Relaxed structures from a DFT study of interstitial N in a stack of amorphous SiO2 between W(110) electrodes with 1.8 more O per nm²

They can include metastable forms and reference structures, such as a clean host or a free molecule. Learned potentials proposed many of the starting structures, and made any amorphous part.

A periodic cell (NO88Si42W80), relaxed in r2SCAN:
211
Lattice="10.3903 0 0 -0.9665 10.9352 0 -0.2517 0.1854 28.5245" pbc="T T T"
W 4.732 1.278 0.029
W 9.821 2.685 0.041
W 7.125 3.444 0
W 1.526 7.546 0.05
W 9.154 10.802 0.018
W 1.859 4.714 0.074
W 6.973 6.151 0.063
W 9.408 8.073 0.063
W 4.067 9.589 0.053
W 3.513 0.361 2.182
W 0.883 0.995 2.195
W 8.6 1.701 2.157
W 5.953 2.423 2.205
W 3.307 3.072 2.2
W 0.628 3.721 2.204
W 8.382 4.423 2.197
W 5.697 5.126 2.191
W 3.065 5.809 2.195
W 0.409 6.456 2.214
W 8.136 7.142 2.17
W 5.466 7.866 2.203
W 2.82 8.555 2.197
W 0.163 9.207 2.215
W 7.882 9.89 2.165
W 5.23 10.612 2.232
W 7.398 0.688 4.449
W 2.091 2.049 4.427
W 9.812 2.723 4.446
W 7.155 3.413 4.436
W 1.854 4.777 4.444
W 9.571 5.469 4.413
W 6.914 6.144 4.436
W 4.259 6.849 4.437
W 1.62 7.506 4.431
W 9.336 8.207 4.418
W 6.678 8.881 4.42
W 4.007 9.587 4.445
W 1.364 10.252 4.431
W 9.086 10.944 4.422
W 4.735 1.376 4.454
W 4.488 4.116 4.454
W 0.627 3.756 6.631
W 8.118 7.201 6.635
W 0.191 9.199 6.617
W 3.534 0.348 6.682
W 0.869 1.016 6.684
W 8.603 1.728 6.736
W 5.922 2.431 6.727
W 3.293 3.08 6.713
W 8.367 4.445 6.663
W 5.698 5.135 6.667
W 3.033 5.806 6.725
W 0.407 6.474 6.664
W 5.472 7.873 6.657
W 2.818 8.539 6.666
W 7.9 9.928 6.678
W 5.222 10.623 6.694
W 1.937 1.985 8.797
W 9.634 5.433 8.789
W 7.014 6.24 8.815
W 4.353 6.902 8.837
W 9.447 8.199 8.766
W 4.053 9.576 8.831
W 1.394 10.095 8.84
W 9.773 2.806 8.916
W 7.123 3.486 8.88
W 1.828 4.758 8.879
W 6.727 9.045 8.917
W 9.095 10.773 8.946
W 7.251 0.822 8.959
W 4.642 1.336 9.005
W 4.518 4.191 9.024
W 1.598 7.459 9.263
O 2.886 0.639 10.014
N 7.477 10.626 9.997
O 0.447 1.602 10.319
O 8.234 2.441 10.409
O 4.262 2.592 10.587
O 6.056 4.141 10.564
O 2.987 4.715 10.596
Si 8.057 7.548 10.735
Si 5.13 8.081 10.827
O 1.298 7.24 11.143
Si 6.914 5.351 11.286
O 6.704 8.384 11.371
Si 3.368 3.494 11.613
O 4.183 9.197 11.611
Si 0.761 1.841 11.936
O 8.231 4.595 11.921
Si 8.415 3.007 11.976
O 9.057 7.24 12.002
O 2.076 2.721 12.155
Si 0.237 7.408 12.366
O 9.887 2.648 12.498
O 6.066 5.83 12.603
O 0.899 0.467 12.716
O 4.117 4.077 12.905
O 0.395 8.906 12.903
O 5.832 0.413 12.972
O 7.36 2.414 13.013
Si 3.93 10.054 12.957
O 2.414 10.579 13.045
Si 0.879 10.321 13.439
Si 4.967 5.247 13.628
O 0.58 6.412 13.619
Si 6.759 1.263 13.958
O 4.064 6.49 14.103
O 4.329 9.127 14.21
O 7.916 0.329 14.6
O 5.596 4.618 14.958
Si 3.773 7.822 14.959
O 0.671 10.395 15.039
O 5.895 1.968 15.14
Si 0.872 6.967 15.117
O 2.176 7.925 15.082
O -0.312 7.939 15.62
Si 5.954 3.392 15.922
Si -0.144 9.477 16.099
Si 7.528 11.031 16.094
O 1.112 5.832 16.214
O 8.742 10.008 16.167
O 7.498 3.659 16.337
O 4.418 7.862 16.423
O 9.006 1.496 16.672
O -0.232 3.746 16.816
O 6.37 10.425 17.022
Si 8.759 3.01 17.105
O 4.927 3.355 17.175
Si 0.916 4.733 17.365
O 0.625 9.529 17.517
O 2.375 4.075 17.555
Si 4.22 7.801 18.015
O 5.082 0.225 18.066
Si 3.68 3.415 18.224
O 4.783 6.347 18.396
O 2.664 8.054 18.437
Si 5.522 10.409 18.364
O 3.226 1.939 18.689
O 8.374 3.042 18.658
O 0.384 5.319 18.786
O 5.175 8.879 18.761
Si 1.456 9.088 18.824
Si 4.047 0.676 19.235
O 2.076 10.397 19.548
O 7.228 0.23 19.601
O 4.196 4.181 19.569
O 6.728 4.953 19.626
Si 5.19 5.458 19.675
O 0.426 8.446 19.889
Si 7.791 3.773 19.958
Si 0.174 4.953 20.353
O 4.943 1.059 20.534
O 9.081 4.399 20.693
Si 6.538 1.105 20.796
O 7.059 2.635 20.834
O 1.334 3.892 20.77
O 4.944 6.374 20.973
O 0.34 6.251 21.277
Si 0.243 7.847 21.381
O 9.208 8.281 22.01
O 4.061 8.724 21.964
O 6.896 0.455 22.227
Si 1.975 3.638 22.235
Si 5.07 7.455 22.159
O 2.902 2.314 22.322
O 6.615 7.888 22.307
O 1.452 8.297 22.34
O 2.38 10.714 22.559
O 2.877 4.896 22.671
O 9.287 1.476 22.841
Si 2.726 9.164 22.791
Si 7.965 8.408 23.032
Si 8.092 0.468 23.302
O 0.72 3.428 23.252
Si 2.842 1.072 23.369
O 4.565 6.738 23.507
O 7.74 9.935 23.474
O 1.273 0.935 23.827
Si 0.09 2.046 23.801
Si 3.764 5.407 23.91
O 4.887 4.321 24.338
O 8.289 7.595 24.397
O 2.959 8.918 24.37
O 7.545 0.997 24.747
O 3.77 1.255 24.688
O 7.359 3.61 24.915
O 2.79 5.719 25.139
O 9.731 2.367 25.214
Si 6.079 4.464 25.409
Si 8.135 2.315 25.478
O 6.55 6.012 25.555
Si 7.907 6.877 25.78
Si 2.555 8.9 25.913
Si 3.377 1.059 26.286
O 1.577 7.635 26.299
O 1.805 10.324 26.289
O 1.934 1.898 26.408
O 9.111 5.964 26.354
Si 2.244 6.04 26.632
O 5.564 3.916 26.844
O 3.898 8.633 26.821
O 7.545 7.915 27.039
O 7.932 2.351 27.12
O 7.285 10.634 27.34
W 1.786 2.23 28.283
W 9.385 5.562 28.252
W 7.082 0.868 28.497
W 4.249 4.384 28.461
W 4.074 7.038 28.491
W 6.448 9.129 28.477
W 1.103 10.417 28.509

A periodic cell (NO88Si42W80), relaxed in r2SCAN:
211
Lattice="10.3903 0 0 -0.9665 10.9352 0 -0.2517 0.1854 28.5245" pbc="T T T"
W 4.729 1.268 0.007
W 9.824 2.681 0.036
W 7.127 3.448 -0.002
W 1.522 7.541 0.043
W 4.064 9.58 0.035
W 9.154 10.805 0.009
W 1.851 4.704 0.069
W 6.969 6.153 0.053
W 9.406 8.067 0.054
W 3.515 0.353 2.169
W 0.884 0.99 2.188
W 8.602 1.694 2.153
W 5.951 2.414 2.191
W 3.306 3.065 2.192
W 0.63 3.715 2.197
W 8.381 4.419 2.187
W 5.696 5.119 2.182
W 3.063 5.807 2.188
W 0.404 6.451 2.204
W 8.137 7.134 2.164
W 5.467 7.859 2.192
W 2.819 8.553 2.191
W 0.163 9.202 2.206
W 7.881 9.881 2.159
W 5.23 10.603 2.218
W 7.396 0.679 4.424
W 4.735 1.358 4.439
W 2.088 2.038 4.416
W 9.808 2.716 4.442
W 7.152 3.403 4.422
W 4.486 4.103 4.443
W 1.844 4.775 4.43
W 9.572 5.459 4.404
W 6.911 6.132 4.434
W 4.255 6.832 4.421
W 1.613 7.502 4.425
W 9.335 8.193 4.418
W 6.677 8.87 4.412
W 4.005 9.575 4.433
W 1.357 10.248 4.429
W 9.093 10.927 4.416
W 0.621 3.751 6.63
W 8.119 7.172 6.63
W 2.804 8.534 6.645
W 0.198 9.195 6.635
W 7.906 9.93 6.644
W 3.536 0.335 6.692
W 0.866 1.014 6.688
W 8.611 1.699 6.689
W 5.935 2.393 6.704
W 3.277 3.084 6.666
W 8.35 4.431 6.675
W 5.692 5.11 6.673
W 3.028 5.815 6.715
W 0.397 6.468 6.655
W 5.457 7.845 6.661
W 5.247 10.599 6.696
W 1.964 2.074 8.809
W 7.152 3.399 8.781
W 9.629 5.443 8.791
W 4.248 6.918 8.766
W 9.379 8.204 8.782
W 1.436 10.144 8.84
W 9.737 2.747 8.894
W 1.809 4.789 8.867
W 7.006 6.225 8.9
W 6.731 8.841 8.868
W 4.08 9.555 8.869
W 9.091 10.821 8.853
W 7.319 0.6 8.985
W 4.626 1.458 8.998
W 4.395 4.061 8.988
W 1.589 7.527 9.217
N 5.681 0.132 10.036
O 2.901 0.75 10.009
O 6.145 4.596 10.17
O 0.413 1.528 10.29
O 8.151 2.385 10.431
O 3.113 4.847 10.574
O 4.478 2.771 10.748
Si 8.255 7.48 10.894
O 1.501 7.33 11.122
Si 6.091 8.997 11.164
Si 6.923 5.435 11.401
Si 3.41 3.622 11.643
Si 0.776 1.889 11.879
O 9.364 6.739 11.913
O 2.084 2.796 12.011
Si 8.344 2.83 12.015
O 7.332 8.364 12.03
O 4.807 9.152 12.13
O 7.809 4.334 12.192
Si 0.405 7.356 12.321
O 9.909 2.751 12.393
O 5.794 5.966 12.421
O 2.325 10.24 12.584
O 0.948 0.549 12.73
O 0.103 8.892 12.724
O 7.575 1.858 13.014
O 3.965 4.221 13.037
Si 3.836 10.012 13.093
Si 0.844 10.216 13.234
O 5.424 0.525 13.359
Si 4.925 5.378 13.647
O 0.949 6.537 13.618
Si 6.687 1.126 14.134
O 4.146 6.61 14.298
O 3.76 9.213 14.478
O 5.852 4.738 14.785
O 6.593 10.88 14.831
O 0.885 10.182 14.858
O 6.121 2.146 15.242
Si 0.856 6.809 15.21
Si 3.708 7.824 15.251
O -0.302 7.881 15.563
O 2.217 7.49 15.738
Si 6.161 3.622 15.89
O 0.637 5.454 16.032
Si -0.036 9.429 15.974
O 8.918 10.137 15.954
Si 7.533 10.897 16.154
O 7.691 3.907 16.369
O 8.787 1.507 16.461
O 4.579 8.061 16.58
O 5.05 3.67 17.069
Si 8.709 2.928 17.173
O -0.146 3.39 17.283
O 2.446 4.167 17.439
Si 0.893 4.616 17.377
O 0.69 9.489 17.42
O 6.797 10.213 17.407
O 5.361 0.205 18.07
Si 3.783 3.518 18.078
Si 4.298 7.863 18.156
O 3.452 1.97 18.379
O 4.827 6.373 18.431
O 2.731 8.098 18.538
O 8.035 2.802 18.631
Si 5.725 10.348 18.579
O 0.5 5.429 18.727
Si 1.502 9.149 18.777
O 5.24 8.866 19.014
Si 4.192 0.731 19.082
O 2.136 10.518 19.361
O 4.206 4.175 19.51
O 6.734 4.938 19.673
Si 5.197 5.446 19.693
O 7.303 0.198 19.858
Si 7.743 3.696 19.941
O 0.458 8.586 19.883
Si 0.192 4.998 20.262
O 4.945 1.146 20.463
O 9.148 4.283 20.453
O 1.373 3.984 20.733
Si 6.5 1.146 20.915
O 7.063 2.664 20.978
O 4.903 6.326 21.003
O 0.173 6.309 21.182
Si 0.211 7.908 21.336
O 9.199 8.386 22.001
O 4.055 8.711 21.968
Si 1.949 3.64 22.204
Si 5.056 7.435 22.163
O 2.861 2.304 22.285
O 6.614 7.838 22.279
O 1.451 8.24 22.31
O 6.719 0.525 22.387
O 2.331 10.687 22.514
O 2.847 4.879 22.698
Si 2.701 9.143 22.771
O 9.201 1.435 22.855
Si 7.938 8.413 23.015
O 0.65 3.4 23.158
Si 2.8 1.053 23.325
Si 7.996 0.46 23.367
O 4.549 6.734 23.519
O 7.611 9.911 23.488
O 1.228 0.924 23.779
Si 0.039 2.029 23.756
Si 3.751 5.399 23.919
O 4.876 4.315 24.342
O 8.292 7.588 24.369
O 2.92 8.916 24.355
O 3.726 1.229 24.647
O 7.533 0.986 24.837
O 7.355 3.611 24.912
O 2.78 5.717 25.147
O 9.727 2.383 25.186
Si 6.074 4.466 25.406
Si 8.14 2.331 25.492
O 6.547 6.014 25.543
Si 7.906 6.879 25.76
Si 2.529 8.892 25.901
Si 3.36 1.048 26.256
O 9.105 5.959 26.338
O 1.549 7.628 26.289
O 1.779 10.316 26.276
O 1.924 1.894 26.392
Si 2.198 6.031 26.623
O 5.565 3.917 26.843
O 3.875 8.624 26.803
O 7.55 7.916 27.021
O 7.949 2.372 27.132
O 7.288 10.63 27.335
W 9.386 5.558 28.235
W 1.783 2.216 28.269
W 7.083 0.863 28.49
W 4.246 4.379 28.46
W 4.067 7.029 28.485
W 6.449 9.122 28.469
W 1.098 10.41 28.498

A periodic cell (NO88Si42W80), relaxed in r2SCAN:
211
Lattice="10.3903 0 0 -0.9665 10.9352 0 -0.2517 0.1854 28.5245" pbc="T T T"
W 4.75 1.223 0.027
W 9.841 2.638 0.048
W 7.141 3.405 0.013
W 9.173 10.761 0.025
W 1.87 4.663 0.072
W 6.989 6.111 0.072
W 1.544 7.495 0.056
W 9.423 8.025 0.069
W 4.081 9.534 0.059
W 3.533 0.306 2.19
W 0.9 0.945 2.205
W 8.618 1.649 2.169
W 5.968 2.369 2.212
W 3.326 3.016 2.203
W 0.649 3.67 2.207
W 8.397 4.373 2.199
W 5.712 5.074 2.2
W 3.082 5.759 2.203
W 0.422 6.404 2.217
W 8.152 7.088 2.181
W 5.484 7.815 2.214
W 2.84 8.502 2.208
W 0.183 9.154 2.221
W 7.898 9.838 2.175
W 5.247 10.56 2.241
W 2.109 1.986 4.434
W 7.171 3.355 4.441
W 1.869 4.719 4.439
W 9.589 5.409 4.415
W 6.927 6.084 4.449
W 4.273 6.787 4.442
W 1.633 7.45 4.444
W 9.351 8.15 4.431
W 6.694 8.825 4.426
W 1.382 10.194 4.436
W 9.107 10.884 4.431
W 7.411 0.633 4.454
W 4.755 1.313 4.46
W 9.824 2.671 4.456
W 4.505 4.051 4.465
W 4.024 9.53 4.462
W 0.644 3.693 6.645
W 0.427 6.397 6.649
W 8.13 7.135 6.636
W 0.203 9.145 6.647
W 3.557 0.274 6.712
W 0.889 0.973 6.683
W 8.632 1.66 6.717
W 5.957 2.335 6.736
W 3.31 3.015 6.693
W 8.361 4.387 6.699
W 5.72 5.071 6.688
W 3.047 5.752 6.735
W 5.469 7.809 6.678
W 2.829 8.477 6.678
W 7.919 9.898 6.661
W 5.238 10.556 6.725
W 9.445 8.077 8.716
W 1.975 1.952 8.805
W 7.159 3.409 8.823
W 9.63 5.4 8.783
W 4.257 6.881 8.757
W 6.704 8.857 8.838
W 1.444 10.094 8.83
W 9.781 2.677 8.919
W 1.817 4.716 8.872
W 4.075 9.473 8.945
W 9.084 10.759 8.92
W 4.726 1.337 9.03
W 4.431 3.98 8.991
W 7.044 6.249 8.99
W 7.311 0.675 9.054
W 1.572 7.453 9.27
O 3.002 0.651 10.018
N 8.589 9.251 10.138
O 6.114 4.572 10.234
O 0.47 1.522 10.363
O 8.221 2.456 10.448
O 3.132 4.739 10.58
O 4.513 2.643 10.72
Si 5.909 9.994 10.948
Si 7.724 8.083 11.086
O 1.107 7.377 11.151
Si 6.959 5.513 11.379
O 4.282 9.743 11.383
Si 3.473 3.515 11.63
Si 0.774 1.935 11.943
Si 8.403 2.961 12.02
O 8.848 7.284 12.007
O 2.164 2.71 12.086
O 6.735 9.019 12.052
O 7.933 4.485 12.166
O 9.966 2.904 12.392
Si 0.03 7.514 12.365
O 5.881 6.013 12.49
O 2.184 10.53 12.79
O 0.766 0.653 12.895
O 0.063 9.025 12.907
Si 3.736 10.174 12.864
O 7.582 2.048 13.033
O 4.134 4.105 12.972
O 5.492 0.577 13.256
Si 0.721 10.379 13.424
Si 4.956 5.335 13.627
O 0.423 6.51 13.59
O 4.056 9.048 13.958
Si 6.706 1.208 14.082
O 3.987 6.449 14.241
O 6.642 10.976 14.744
O 5.814 4.759 14.846
Si 3.657 7.852 14.945
O 0.782 10.357 15.037
Si 0.723 6.956 15.12
O 6.081 2.152 15.229
O 2.073 7.838 15.185
O -0.401 7.98 15.659
Si 6.088 3.61 15.921
O 0.835 5.716 16.115
Si -0.122 9.515 16.096
O 8.828 10.185 16.076
Si 7.474 11 16.129
O 8.776 1.596 16.435
O 7.59 3.943 16.437
O 4.371 8.091 16.375
Si 8.711 3.017 17.144
O -0.177 3.566 17.06
O 4.968 3.581 17.09
O 6.622 10.343 17.31
Si 0.891 4.725 17.37
O 2.407 4.188 17.463
O 0.598 9.549 17.534
Si 4.208 7.876 17.971
O 5.239 0.323 18.075
Si 3.714 3.522 18.122
O 4.818 6.414 18.281
O 2.647 8.069 18.415
O 3.314 2.012 18.527
Si 5.594 10.418 18.511
O 8.201 2.861 18.66
O 0.439 5.404 18.774
O 5.116 8.908 18.83
Si 1.474 9.136 18.82
Si 4.105 0.765 19.159
O 2.135 10.477 19.437
O 4.177 4.264 19.495
O 6.719 4.955 19.559
Si 5.198 5.521 19.578
O 7.212 0.196 19.814
Si 7.74 3.743 19.928
O 0.483 8.534 19.944
Si 0.166 4.983 20.318
O 4.897 1.161 20.521
O 9.082 4.366 20.558
O 1.324 3.928 20.76
Si 6.47 1.163 20.901
O 7.019 2.688 20.913
O 4.94 6.433 20.873
O 0.242 6.277 21.257
Si 0.253 7.874 21.404
O 4.094 8.732 21.979
Si 5.088 7.444 22.117
O 9.239 8.357 22.053
Si 1.943 3.612 22.223
O 2.852 2.275 22.3
O 6.649 7.825 22.27
O 6.748 0.551 22.365
O 1.496 8.216 22.368
O 2.344 10.668 22.549
O 2.858 4.849 22.689
Si 2.744 9.133 22.804
O 9.222 1.438 22.869
Si 7.955 8.401 23.035
O 0.67 3.388 23.214
Si 8.01 0.46 23.359
Si 2.807 1.035 23.353
O 4.582 6.682 23.439
O 7.618 9.908 23.472
O 1.237 0.9 23.811
Si 0.054 2.01 23.792
Si 3.778 5.372 23.898
O 4.897 4.287 24.337
O 8.286 7.588 24.401
O 2.992 8.896 24.382
O 3.741 1.217 24.667
O 7.537 0.965 24.833
O 7.372 3.586 24.931
O 2.836 5.719 25.143
O 9.736 2.345 25.222
Si 6.084 4.437 25.415
Si 8.145 2.299 25.509
O 6.551 5.988 25.547
Si 7.91 6.849 25.778
Si 2.569 8.857 25.921
Si 3.383 1.016 26.276
O 1.583 7.595 26.299
O 1.814 10.279 26.291
O 1.942 1.853 26.414
O 9.108 5.927 26.352
Si 2.241 5.996 26.626
O 3.91 8.58 26.828
O 5.576 3.885 26.851
O 7.557 7.876 27.047
O 7.954 2.327 27.148
O 7.303 10.589 27.353
W 1.802 2.17 28.291
W 9.405 5.52 28.25
W 7.097 0.822 28.507
W 4.267 4.336 28.475
W 4.087 6.986 28.5
W 6.464 9.081 28.488
W 1.118 10.367 28.517
